Relaxed structures from a DFT study of a regular Si-O bond near the interface of amorphous ZrO2 on amorphous SiO2

They can include metastable forms and reference structures, such as a clean host or a free molecule. Learned potentials proposed many of the starting structures, and made any amorphous part.

A reaction's end (H2O150Si35Zr40), relaxed in r2SCAN:
227
Lattice="11 0 0 0 11 0 0 0 24.5741" pbc="T T T"
O 7.044 3.715 0.084
Zr 8.055 7.373 0.114
Si 8.006 2.396 0.198
Zr 3.292 10.787 0.232
O 0.766 8.721 0.512
O 1.228 3.295 0.551
O 7.042 1.275 0.929
Zr 4.336 7.602 0.909
O 9.318 2.824 1.087
Zr 10.623 4.661 1.174
O 6.254 8.01 1.234
O 1.603 0.309 1.272
Zr 10.79 10.379 1.32
O 9.043 8.747 1.397
O 8.726 5.875 1.495
Zr 7.261 10.103 1.489
O 3.977 0.892 1.885
O 3.367 9.26 1.938
O 9.037 0.163 2.025
Zr 2.244 2.157 2.1
O 0.638 5.937 2.318
O 4.177 3.374 2.516
O 3.454 6.702 2.502
Zr 5.677 1.968 2.731
O 0.215 1.563 2.979
O 7.394 3.039 3.002
O 0.213 9.162 2.997
O 5.84 10.801 2.954
Zr 9.271 1.93 3.15
Zr 7.875 5.023 3.2
O 9.824 4.171 3.252
Zr 1.682 7.699 3.258
O 7.532 9.122 3.313
O 1.638 3.588 3.447
Zr 9.35 8.291 3.432
Zr 3.727 10.477 3.547
Zr 3.945 5.054 3.714
O 5.944 5.486 3.679
O 2.577 1.059 3.974
O 8.191 0.616 4.41
Zr 0.37 5.061 4.394
O 8.35 6.657 4.368
O 10.934 7.169 4.488
O 2.729 8.81 4.569
O 5.38 1.712 4.675
O 2.2 6.031 4.659
Zr 6.712 10.097 4.899
Zr 1.141 2.04 5.048
O 9.997 2.372 5.243
O 9.233 9.114 5.349
O 4.711 10.195 5.273
O 3.86 3.871 5.391
O 7.619 4.411 5.508
O 6.173 8.167 5.521
O 0.289 0.187 5.657
O 4.476 6.287 5.669
Zr 6.535 6.198 5.774
O 1.25 3.92 5.891
Zr 9.219 0.38 6.138
O 10.168 5.348 6.114
Zr 4.155 8.384 6.235
Zr 9.83 7.36 6.323
Zr 4.465 2.181 6.413
O 2.414 1.614 6.703
Zr 9.059 3.654 6.658
Zr 2.772 5.175 6.684
O 7.316 10.656 6.772
O 8.05 6.787 7.153
O 0.496 8.092 7.22
Zr 0.925 10.139 7.202
O 8.403 1.845 7.26
O 2.845 9.708 7.417
O 4.893 0.548 7.634
O 3.196 7.026 7.593
O 5.933 2.874 7.684
O 9.893 10.341 7.819
O 3.429 3.678 8.024
O 5.12 8.747 8
O 0.044 3.026 8.142
O 1.256 5.523 8.114
O 5.833 5.752 8.185
Zr 6.788 0.967 8.333
Zr 1.854 2.244 8.645
O 8.812 4.235 8.607
O 1.024 0.386 8.782
Zr 1.665 7.421 8.915
Zr 7.801 6.043 9.075
Zr 4.011 10.362 9.084
Zr 5.119 3.99 9.36
Zr 10.846 4.634 9.358
O 9.814 6.523 9.35
Zr 4.895 7.364 9.439
O 3.402 1.321 9.656
O 6.073 10.449 9.729
O 8.448 1.091 9.759
O 3.183 8.516 9.78
O 0.425 8.921 9.779
Zr 10.165 10.754 9.819
O 6.934 7.61 9.927
O 3.772 5.784 10.048
O 6 2.206 10.178
O 6.88 4.631 10.321
O 1.41 3.545 10.431
O 1.071 6.248 10.617
Zr 8.002 2.899 10.693
O 9.07 9.273 10.807
O 9.849 3.755 11.039
Zr 10.41 7.64 11.069
Zr 7.053 9.365 11.137
O 10.908 0.958 11.163
O 4.025 3.655 11.18
O 5.108 8.315 11.449
O 3.883 10.583 11.443
Zr 4.222 1.674 11.579
Zr 2.608 5.074 11.615
O 8.919 6.617 12.04
Zr 0.248 2.635 12.064
O 7.326 10.888 12.333
Si 4.178 9.292 12.367
O 2.382 1.906 12.521
O 7.946 2.404 12.583
O 0.389 7.753 12.757
O 5.49 1.618 13.082
Si 7.047 1.202 13.22
O 1.023 4.352 13.189
O 3.495 5.918 13.192
O 7.26 8.202 13.169
O 2.919 8.684 13.179
H 9.669 10.252 13.408
Si 8.372 7.023 13.482
O 5.205 9.734 13.582
H 10.143 10.711 13.751
O 0.314 1.869 13.935
Si 1.857 1.432 14.008
O 2.012 10.862 14.178
O 7.684 5.828 14.322
Si 0.067 7.565 14.318
Si 6.164 8.672 14.327
O 9.649 4.167 14.465
O 9.457 7.735 14.462
Si 2.306 9.342 14.542
Si 0.248 4.564 14.64
Si 4.326 6.046 14.565
O 5.364 7.312 14.615
O 7.464 0.926 14.756
O 5.064 4.612 14.791
O 0.453 6.135 14.928
O 2.78 2.187 15.079
O 0.949 8.669 15.088
Si 8.391 4.759 15.325
O 7.041 9.394 15.482
O 3.385 9.275 15.744
O 7.22 3.794 15.931
O 3.475 6.29 15.944
Si 7.658 10.859 15.933
O 0.685 3.847 16.02
Si 5.602 3.904 16.152
O 4.941 2.449 16.454
O 9.2 10.9 16.455
Si 3.39 2.001 16.561
O 9.091 5.483 16.588
O 3.096 0.505 17.064
O 0.305 1.412 17.067
O 6.817 0.297 17.236
Si 3.359 9.934 17.217
Si 0.893 2.927 17.324
O 5.077 4.819 17.407
Si 4.216 6.208 17.392
O 2.498 2.91 17.568
O 5.34 7.349 17.633
Si 9.996 0.644 17.662
O 4.767 9.833 17.922
Si 8.934 5.724 18.168
O 2.359 9.091 18.165
Si 6.167 10.391 18.384
O 9.143 1.798 18.451
O 3.115 6.501 18.546
O 7.636 6.569 18.465
O 0.164 3.455 18.679
O 10.213 6.54 18.699
O 7.028 9.062 18.734
Si 6.45 7.548 18.794
O 10.346 10.552 18.808
O 8.716 4.332 18.948
Si 2.598 7.893 19.24
Si 9.687 3.098 19.267
O 5.97 0.28 19.698
O 1.213 7.605 19.949
Si 10.674 7.221 20.081
O 5.896 7.162 20.27
Si 9.867 10.189 20.316
O 3.63 8.398 20.401
O 9.859 8.579 20.442
O 8.391 10.746 20.664
Si 6.995 0.515 20.905
O 9.665 2.877 20.885
O 7.198 2.1 21.021
O 10.482 6.151 21.292
Si 4.71 7.575 21.292
O 10.889 10.906 21.353
Si 8.353 2.868 21.844
O 3.938 6.285 21.893
O 7.799 4.339 22.21
O 6.282 10.986 22.247
O 5.385 8.503 22.461
Si 0.409 0.348 22.81
O 0.982 1.883 22.792
Si 10.677 6.589 22.843
O 1.05 7.509 22.791
O 5.192 4.226 22.88
O 2.584 4.122 22.951
Si 3.865 5.149 23.063
O 1.7 10.293 23.13
Si 6.114 9.736 23.226
O 8.547 2.072 23.259
O 9.437 7.481 23.312
Si 6.679 4.637 23.356
Si 1.972 2.814 23.701
Si 1.584 8.692 23.72
O 6.755 6.175 23.761
O 10.778 5.365 23.906
O 10.409 0.056 24.017
O 7.503 9.362 23.972
O 3.172 8.641 24.058
O 3.114 1.807 24.271
O 3.898 5.925 24.476
O 5.261 10.235 24.536

A reaction's end (H2O150Si35Zr40), relaxed in r2SCAN:
227
Lattice="11 0 0 0 11 0 0 0 24.5741" pbc="T T T"
O 7.047 3.705 0.102
Zr 8.052 7.362 0.123
Si 8.01 2.384 0.198
Zr 3.297 10.782 0.214
O 1.24 3.292 0.547
O 0.776 8.721 0.522
O 7.045 1.259 0.921
Zr 4.337 7.599 0.9
O 9.323 2.805 1.089
Zr 10.619 4.646 1.157
O 6.254 8.001 1.239
O 1.615 0.302 1.26
Zr 10.797 10.383 1.339
O 9.045 8.732 1.399
O 8.73 5.859 1.492
Zr 7.26 10.089 1.491
O 3.977 0.881 1.876
O 3.367 9.248 1.922
O 9.029 0.145 2.033
Zr 2.243 2.143 2.097
O 0.644 5.908 2.302
O 4.169 3.36 2.516
O 3.455 6.69 2.493
Zr 5.672 1.954 2.728
O 0.206 1.513 2.968
O 7.391 3.018 2.998
O 0.211 9.15 3.002
O 5.831 10.784 2.952
Zr 9.265 1.908 3.153
O 9.822 4.149 3.244
Zr 7.877 5.002 3.195
Zr 1.67 7.675 3.239
O 7.526 9.106 3.312
O 1.619 3.552 3.449
Zr 9.344 8.276 3.426
Zr 3.72 10.459 3.533
Zr 3.943 5.046 3.709
O 5.943 5.463 3.674
O 2.571 1.038 3.968
O 8.178 0.596 4.414
Zr 0.369 5.029 4.385
O 8.345 6.639 4.358
O 10.924 7.138 4.462
O 2.723 8.788 4.548
O 5.374 1.691 4.669
O 2.191 6.008 4.65
Zr 6.694 10.075 4.893
Zr 1.135 2.003 5.052
O 9.994 2.342 5.236
O 9.23 9.094 5.343
O 4.69 10.182 5.27
O 3.86 3.847 5.386
O 7.617 4.388 5.496
O 6.149 8.14 5.496
O 4.456 6.267 5.641
O 0.278 0.157 5.681
Zr 6.52 6.169 5.763
O 1.253 3.89 5.889
Zr 9.205 0.347 6.139
O 10.168 5.317 6.097
Zr 4.133 8.363 6.204
Zr 9.826 7.328 6.298
Zr 4.458 2.152 6.409
Zr 9.055 3.626 6.65
O 2.407 1.588 6.703
Zr 2.771 5.137 6.678
O 7.294 10.632 6.765
O 8.047 6.765 7.121
O 0.496 8.044 7.187
Zr 0.876 10.103 7.24
O 8.405 1.813 7.271
O 2.792 9.647 7.46
O 4.87 0.524 7.644
O 3.243 6.978 7.61
O 5.933 2.836 7.671
O 9.846 10.287 7.829
O 5.099 8.752 7.945
O 3.43 3.645 8.022
O 0.04 3.034 8.13
O 1.261 5.509 8.123
O 5.833 5.707 8.122
Zr 6.772 0.931 8.328
Zr 1.84 2.228 8.639
O 8.807 4.226 8.579
O 0.943 0.406 8.78
Zr 1.688 7.415 8.882
Zr 7.801 6.029 9.032
Zr 4 10.324 9.095
Zr 4.891 7.329 9.349
Zr 5.123 3.96 9.355
Zr 10.832 4.615 9.365
O 9.794 6.499 9.355
O 3.355 1.258 9.665
O 0.453 8.911 9.713
O 6.049 10.403 9.729
O 8.428 1.036 9.77
O 6.885 7.648 9.755
O 3.229 8.466 9.802
Zr 10.133 10.722 9.837
O 3.841 5.732 10.048
O 5.984 2.17 10.164
O 6.888 4.613 10.303
O 1.409 3.531 10.425
O 1.14 6.282 10.624
Zr 7.978 2.849 10.705
O 9.072 9.181 10.823
O 9.847 3.626 10.988
Zr 10.49 7.631 11.069
Zr 7.039 9.3 11.119
O 10.888 0.879 11.212
O 4.014 3.606 11.17
O 3.863 10.541 11.5
Zr 4.193 1.623 11.582
Zr 2.644 5.051 11.611
O 5.149 8.33 11.595
Zr 0.259 2.584 12.065
O 9.563 6.152 12.17
O 7.345 7.185 12.261
O 7.259 10.844 12.318
O 2.369 1.854 12.532
H 6.426 7.069 12.543
Si 4.178 9.302 12.494
O 7.921 2.351 12.592
O 0.371 8.105 12.736
O 5.46 1.613 13.082
Si 7.002 1.157 13.222
O 1.067 4.32 13.176
O 3.601 5.904 13.154
Si 8.523 6.629 13.279
O 2.913 8.637 13.273
H 7.294 8.824 13.598
O 5.084 9.823 13.774
O 0.302 1.845 13.94
Si 1.841 1.402 14.03
O 9.293 7.737 14.231
Si 10.94 7.671 14.225
O 1.995 10.838 14.226
O 7.764 5.606 14.26
O 9.71 4.02 14.543
Si 4.428 6.081 14.527
O 5.517 7.33 14.501
Si 6.162 8.838 14.49
Si 0.266 4.588 14.601
Si 2.228 9.308 14.602
O 0.322 6.194 14.731
O 7.393 0.885 14.768
O 5.149 4.645 14.802
O 2.754 2.198 15.083
O 0.828 8.678 15.132
Si 8.441 4.635 15.368
O 3.271 9.238 15.836
O 6.875 9.493 15.796
O 3.564 6.368 15.885
O 7.24 3.734 16.013
O 0.785 4.009 16.023
Si 7.587 10.958 16.059
Si 5.619 3.918 16.179
O 9.154 0.007 16.495
O 4.91 2.485 16.464
Si 3.359 2.036 16.57
O 9.117 5.453 16.587
O 0.264 1.549 17.039
O 3.038 0.546 17.074
Si 0.894 3.046 17.316
Si 3.308 9.982 17.264
O 6.812 0.474 17.381
O 5.091 4.87 17.407
Si 4.247 6.271 17.363
O 2.492 2.962 17.583
O 5.359 7.416 17.619
Si 9.983 0.761 17.672
O 4.748 9.918 17.91
Si 8.957 5.79 18.152
O 2.334 9.176 18.267
O 7.692 6.704 18.377
Si 6.122 10.479 18.442
O 9.137 1.91 18.47
O 3.116 6.565 18.485
O 0.152 3.576 18.666
O 10.254 6.591 18.667
Si 6.472 7.617 18.777
O 6.992 9.149 18.776
O 10.363 10.668 18.809
O 8.705 4.442 19.001
Si 9.688 3.204 19.285
Si 2.61 7.92 19.259
O 5.893 0.301 19.795
O 1.248 7.581 19.991
Si 10.692 7.255 20.067
O 5.938 7.157 20.243
Si 9.867 10.244 20.296
O 3.672 8.392 20.403
O 9.89 8.632 20.389
O 8.38 10.778 20.638
Si 6.992 0.546 20.936
O 9.68 2.949 20.899
O 7.216 2.131 21.025
O 10.453 6.186 21.271
Si 4.759 7.566 21.279
O 10.87 10.935 21.367
Si 8.365 2.9 21.853
O 3.989 6.275 21.883
O 7.799 4.362 22.236
O 6.33 0.022 22.306
O 5.429 8.513 22.438
Si 0.401 0.353 22.824
O 0.979 1.885 22.798
Si 10.658 6.589 22.831
O 1.035 7.504 22.799
O 2.587 4.121 22.937
O 5.191 4.207 22.902
Si 3.871 5.145 23.057
O 1.688 10.289 23.128
Si 6.135 9.739 23.234
O 8.561 2.086 23.258
O 9.42 7.478 23.307
Si 6.673 4.632 23.381
Si 1.981 2.813 23.695
Si 1.58 8.687 23.722
O 6.728 6.169 23.792
O 10.759 5.352 23.884
O 10.408 0.06 24.036
O 3.173 8.637 24.037
O 7.516 9.354 23.987
O 3.124 1.8 24.252
O 3.88 5.927 24.466
O 5.264 10.211 24.541

A reaction's end (H2O150Si35Zr40), relaxed in r2SCAN:
227
Lattice="11 0 0 0 11 0 0 0 24.5741" pbc="T T T"
O 7.051 3.717 0.089
Zr 8.065 7.374 0.116
Si 8.011 2.397 0.201
Zr 3.305 10.788 0.227
O 1.242 3.297 0.548
O 0.778 8.729 0.515
O 7.045 1.275 0.928
Zr 4.346 7.603 0.907
O 9.324 2.823 1.089
Zr 10.633 4.655 1.173
O 6.264 8.008 1.233
O 1.619 0.31 1.266
Zr 10.8 10.389 1.328
O 9.052 8.75 1.393
O 8.736 5.877 1.498
Zr 7.266 10.101 1.485
O 3.987 0.89 1.882
O 3.375 9.257 1.937
O 9.038 0.163 2.022
Zr 2.254 2.155 2.097
O 0.647 5.933 2.314
O 4.181 3.373 2.517
O 3.462 6.699 2.498
Zr 5.682 1.966 2.729
O 0.217 1.544 2.966
O 7.399 3.036 3.001
O 0.219 9.163 2.996
O 5.846 10.797 2.952
Zr 9.274 1.925 3.149
Zr 7.883 5.021 3.199
O 9.83 4.167 3.251
Zr 1.689 7.698 3.251
O 7.537 9.114 3.306
O 1.633 3.577 3.444
Zr 9.356 8.286 3.423
Zr 3.735 10.473 3.545
Zr 3.953 5.055 3.715
O 5.951 5.485 3.679
O 2.582 1.055 3.969
O 8.192 0.609 4.407
Zr 0.377 5.058 4.39
O 8.358 6.655 4.366
O 10.941 7.167 4.479
O 2.733 8.806 4.566
O 5.38 1.705 4.671
O 2.206 6.026 4.653
Zr 6.717 10.086 4.893
Zr 1.145 2.032 5.042
O 10.003 2.358 5.233
O 9.236 9.112 5.339
O 4.716 10.187 5.269
O 3.862 3.864 5.388
O 7.625 4.408 5.504
O 6.175 8.158 5.517
O 0.294 0.178 5.651
O 4.478 6.279 5.667
Zr 6.537 6.192 5.772
O 1.252 3.913 5.888
Zr 9.223 0.37 6.133
O 10.174 5.346 6.104
Zr 4.156 8.377 6.233
Zr 9.833 7.357 6.31
Zr 4.463 2.171 6.408
Zr 9.07 3.644 6.645
O 2.414 1.603 6.696
Zr 2.772 5.168 6.684
O 7.32 10.641 6.768
O 8.055 6.789 7.146
O 8.401 1.837 7.25
O 0.496 8.081 7.22
Zr 0.929 10.128 7.196
O 2.849 9.701 7.412
O 4.892 0.534 7.63
O 3.187 7.019 7.586
O 5.931 2.859 7.678
O 9.898 10.326 7.809
O 3.428 3.668 8.018
O 5.122 8.732 7.999
O 0.045 3.012 8.132
O 1.255 5.512 8.12
O 5.826 5.746 8.176
Zr 6.787 0.948 8.323
Zr 1.852 2.232 8.637
O 8.83 4.234 8.58
O 1.025 0.37 8.78
Zr 1.663 7.409 8.923
Zr 7.799 6.029 9.056
Zr 4.01 10.351 9.084
Zr 5.118 3.97 9.351
Zr 10.842 4.619 9.356
O 9.801 6.5 9.381
Zr 4.895 7.351 9.44
O 8.445 1.062 9.743
O 3.402 1.315 9.65
O 6.072 10.431 9.73
O 3.182 8.506 9.777
O 0.42 8.902 9.781
Zr 10.165 10.724 9.813
O 3.765 5.777 10.05
O 6.932 7.577 9.95
O 5.992 2.182 10.174
O 6.9 4.585 10.269
O 1.407 3.525 10.425
O 1.067 6.239 10.632
Zr 8.005 2.862 10.68
O 9.062 9.249 10.798
O 9.844 3.727 11.025
Zr 10.406 7.627 11.088
Zr 7.052 9.355 11.145
O 10.885 0.925 11.172
O 4.03 3.65 11.181
O 3.865 10.577 11.435
O 5.103 8.317 11.451
Zr 4.214 1.667 11.575
Zr 2.595 5.059 11.616
Zr 0.242 2.61 12.058
O 8.95 6.62 12.123
H 5.862 6.147 12.27
O 7.357 10.886 12.328
H 6.111 5.458 12.376
Si 4.175 9.296 12.367
O 2.372 1.9 12.521
O 7.929 2.41 12.578
O 0.39 7.832 12.766
O 5.486 1.597 13.073
Si 7.046 1.194 13.213
O 0.991 4.342 13.169
O 3.424 5.913 13.216
O 7.254 8.216 13.194
O 2.934 8.679 13.198
Si 8.389 7.071 13.546
O 5.21 9.754 13.569
O 0.298 1.851 13.927
Si 1.843 1.424 14.009
O 2.012 10.856 14.177
Si 0.07 7.607 14.323
Si 6.141 8.683 14.336
O 7.712 5.906 14.434
O 9.618 4.16 14.457
O 9.47 7.838 14.491
Si 0.216 4.569 14.615
Si 4.288 6.058 14.568
O 5.319 7.332 14.605
Si 2.328 9.346 14.559
O 7.464 0.92 14.75
O 5.045 4.633 14.795
O 0.404 6.145 14.884
O 2.762 2.185 15.079
O 0.988 8.657 15.125
Si 8.395 4.76 15.36
O 7.007 9.401 15.502
O 3.414 9.306 15.757
O 7.2 3.808 15.94
Si 7.636 10.866 15.94
O 0.675 3.862 15.992
O 3.446 6.303 15.952
Si 5.583 3.925 16.157
O 4.916 2.473 16.459
O 9.175 10.905 16.468
Si 3.366 2.017 16.566
O 9.144 5.406 16.635
O 3.077 0.524 17.081
O 0.275 1.437 17.06
O 6.787 0.319 17.233
Si 3.353 9.955 17.235
Si 0.865 2.953 17.307
O 5.063 4.843 17.412
Si 4.195 6.226 17.396
O 2.468 2.932 17.562
O 5.307 7.381 17.627
Si 9.974 0.665 17.664
O 4.745 9.864 17.973
Si 8.925 5.725 18.192
O 2.348 9.097 18.164
O 7.614 6.584 18.385
Si 6.16 10.413 18.395
O 9.119 1.823 18.45
O 3.098 6.506 18.556
O 0.129 3.491 18.656
O 10.19 6.563 18.72
O 7.024 9.079 18.721
Si 6.441 7.565 18.767
O 10.335 10.581 18.815
O 8.687 4.361 19.018
Si 2.591 7.904 19.245
Si 9.668 3.117 19.275
O 5.981 0.302 19.709
O 1.206 7.625 19.959
Si 10.668 7.24 20.095
O 5.907 7.17 20.25
Si 9.867 10.208 20.324
O 3.632 8.4 20.401
O 9.855 8.599 20.454
O 8.395 10.764 20.681
Si 7 0.533 20.919
O 9.677 2.87 20.89
O 7.2 2.118 21.037
O 10.485 6.162 21.299
Si 4.723 7.577 21.279
O 10.899 10.917 21.357
Si 8.367 2.874 21.853
O 3.959 6.284 21.882
O 7.823 4.348 22.223
O 6.282 10.997 22.257
O 5.399 8.506 22.447
Si 0.421 0.354 22.814
O 0.995 1.887 22.792
O 1.063 7.507 22.799
O 2.599 4.124 22.946
O 5.207 4.228 22.877
Si 10.688 6.591 22.851
Si 3.881 5.152 23.056
O 1.71 10.295 23.129
Si 6.123 9.736 23.224
O 8.557 2.072 23.265
O 9.453 7.487 23.321
Si 6.692 4.64 23.36
Si 1.988 2.817 23.698
Si 1.594 8.695 23.724
O 6.763 6.178 23.763
O 10.786 5.361 23.907
O 10.422 0.063 24.023
O 7.513 9.361 23.967
O 3.183 8.644 24.055
O 3.13 1.809 24.266
O 3.91 5.93 24.468
O 5.272 10.226 24.539

A reaction's end (H2O150Si35Zr40), relaxed in r2SCAN:
227
Lattice="11 0 0 0 11 0 0 0 24.5741" pbc="T T T"
O 7.034 3.697 0.075
Zr 8.031 7.375 0.1
Si 8.01 2.391 0.188
Zr 3.275 10.776 0.237
O 1.194 3.297 0.546
O 0.751 8.694 0.5
O 7.051 1.268 0.922
Zr 4.317 7.587 0.9
O 9.316 2.824 1.081
Zr 10.607 4.676 1.172
O 6.231 8.033 1.207
O 1.573 0.301 1.278
Zr 10.775 10.348 1.295
O 9.03 8.737 1.39
O 8.704 5.875 1.481
Zr 7.263 10.112 1.483
O 3.962 0.891 1.881
O 3.374 9.267 1.925
O 9.047 0.161 2.023
Zr 2.231 2.161 2.091
O 0.62 5.95 2.322
O 4.173 3.374 2.496
O 3.436 6.707 2.502
Zr 5.67 1.971 2.715
O 5.836 10.808 2.944
O 0.221 1.607 2.995
O 7.391 3.035 2.992
O 0.202 9.156 2.992
Zr 9.271 1.937 3.146
O 9.816 4.181 3.247
Zr 7.856 5.023 3.186
Zr 1.673 7.702 3.271
O 7.526 9.128 3.308
O 1.663 3.619 3.438
Zr 9.339 8.29 3.439
Zr 3.722 10.484 3.545
Zr 3.923 5.045 3.698
O 5.926 5.484 3.656
O 2.575 1.069 3.971
O 8.196 0.62 4.405
Zr 0.36 5.069 4.394
O 8.33 6.657 4.353
O 10.922 7.173 4.5
O 2.728 8.823 4.569
O 5.377 1.719 4.66
O 2.192 6.042 4.663
Zr 6.71 10.111 4.892
Zr 1.136 2.054 5.041
O 9.986 2.39 5.245
O 4.709 10.211 5.272
O 3.86 3.881 5.383
O 9.222 9.111 5.355
O 7.602 4.415 5.494
O 6.175 8.184 5.522
O 0.281 0.202 5.642
O 4.479 6.3 5.662
Zr 6.533 6.212 5.759
O 1.249 3.929 5.884
Zr 9.214 0.394 6.142
O 10.159 5.355 6.12
Zr 4.167 8.4 6.246
Zr 9.833 7.369 6.346
Zr 4.46 2.188 6.399
Zr 9.038 3.669 6.648
O 2.41 1.618 6.697
Zr 2.78 5.189 6.675
O 7.306 10.677 6.767
O 8.038 6.793 7.147
O 0.518 8.112 7.197
Zr 0.932 10.16 7.187
O 8.403 1.858 7.268
O 2.845 9.706 7.435
O 4.867 0.57 7.639
O 3.216 7.033 7.591
O 5.931 2.892 7.661
O 9.905 10.345 7.805
O 3.433 3.682 8.021
O 5.127 8.758 8.015
O 0.056 3.038 8.14
O 1.27 5.539 8.09
O 5.84 5.775 8.205
Zr 6.766 0.994 8.326
Zr 1.865 2.259 8.642
O 8.811 4.251 8.607
O 1.026 0.404 8.771
Zr 1.684 7.443 8.889
Zr 7.813 6.068 9.082
Zr 3.995 10.378 9.107
Zr 10.855 4.657 9.332
O 9.845 6.567 9.265
Zr 5.125 4.011 9.359
Zr 4.907 7.391 9.471
O 3.384 1.317 9.701
O 6.035 10.501 9.723
O 8.449 1.083 9.751
O 3.197 8.527 9.799
O 0.457 8.939 9.758
Zr 10.179 10.777 9.808
O 6.946 7.638 9.94
O 3.786 5.798 10.049
O 6.012 2.232 10.155
O 6.885 4.654 10.322
O 1.42 3.557 10.422
O 1.076 6.26 10.581
Zr 8.012 2.921 10.656
O 9.098 9.279 10.754
O 9.867 3.758 11.001
Zr 10.438 7.654 11.028
Zr 7.071 9.419 11.093
O 10.931 0.948 11.185
O 4.025 3.664 11.177
O 5.144 8.383 11.499
O 3.883 10.602 11.546
Zr 4.207 1.686 11.62
Zr 2.607 5.085 11.598
O 9.001 6.457 11.914
Zr 0.245 2.657 12.044
O 7.376 10.896 12.35
O 7.999 2.424 12.544
Si 4.234 9.325 12.482
O 2.394 1.952 12.603
O 0.418 7.739 12.734
O 7.559 8.267 12.941
O 5.543 1.657 13.066
Si 7.098 1.235 13.203
O 0.992 4.374 13.164
O 3.479 5.942 13.166
Si 8.422 6.902 13.335
O 2.997 8.694 13.344
H 7.78 8.952 13.621
O 5.239 9.8 13.693
O 1.687 10.792 13.939
Si 1.765 1.379 14.017
O 0.27 1.966 13.95
O 7.636 5.762 14.155
O 5.513 7.289 14.344
Si 0.094 7.49 14.289
O 9.479 7.549 14.39
Si 4.391 6.105 14.484
O 9.635 4.234 14.552
Si 0.252 4.546 14.64
Si 2.172 9.411 14.564
O 7.548 1.001 14.74
O 5.022 4.626 14.751
O 0.545 6.102 14.947
Si 5.804 8.814 14.859
O 0.881 8.624 15.109
O 2.724 1.829 15.215
O 7.358 9.387 15.159
Si 8.323 4.836 15.306
Si 7.729 10.849 15.838
O 7.185 3.829 15.901
O 3.652 6.502 15.9
O 3.088 9.664 15.866
O 0.687 3.818 16.013
Si 5.567 3.907 16.102
H 5.194 8.96 16.13
O 4.942 2.439 16.378
O 9.219 10.922 16.464
O 8.834 5.714 16.573
Si 3.421 1.979 16.66
O 6.666 0.08 17.029
O 0.37 1.387 17.084
Si 0.923 2.925 17.325
O 4.991 4.773 17.365
Si 4.351 6.27 17.355
Si 3.27 10.038 17.42
O 3.287 0.632 17.523
O 2.526 3.004 17.538
O 5.674 7.173 17.592
Si 10.053 0.622 17.665
O 4.688 9.627 18.057
Si 8.951 5.735 18.178
O 2.241 9.194 18.333
Si 6.125 10.29 18.316
O 9.179 1.739 18.469
O 3.297 6.693 18.5
O 10.337 6.419 18.64
O 0.196 3.417 18.692
O 7.074 9.043 18.717
O 8.735 4.256 18.772
O 10.409 10.507 18.777
O 7.841 6.595 18.914
Si 6.563 7.515 18.894
Si 9.702 3.073 19.241
Si 2.619 7.941 19.305
O 6.05 0.299 19.553
Si 10.725 7.125 20.041
O 1.288 7.408 19.965
O 5.821 7.222 20.295
Si 9.915 10.13 20.276
O 9.952 8.52 20.364
O 3.568 8.454 20.531
O 8.43 10.674 20.613
Si 7.032 0.453 20.813
O 9.645 2.918 20.863
O 7.224 2.034 20.995
O 10.454 6.105 21.28
O 10.906 10.867 21.333
Si 4.663 7.586 21.355
Si 8.336 2.85 21.825
O 3.907 6.266 21.904
O 6.269 10.88 22.11
O 7.741 4.307 22.18
O 5.371 8.444 22.552
Si 0.399 0.326 22.795
O 0.958 1.865 22.785
Si 10.64 6.588 22.82
O 1.008 7.518 22.763
O 2.549 4.107 22.946
O 5.159 4.205 22.893
Si 3.832 5.128 23.072
O 1.694 10.282 23.133
O 8.55 2.072 23.247
Si 6.106 9.736 23.21
O 9.391 7.479 23.272
Si 6.651 4.615 23.352
Si 1.936 2.804 23.702
Si 1.568 8.677 23.708
O 6.741 6.149 23.767
O 10.751 5.383 23.906
O 10.388 0.025 23.991
O 7.494 9.387 23.971
O 3.152 8.621 24.056
O 3.076 1.808 24.29
O 3.867 5.901 24.486
O 5.245 10.307 24.478
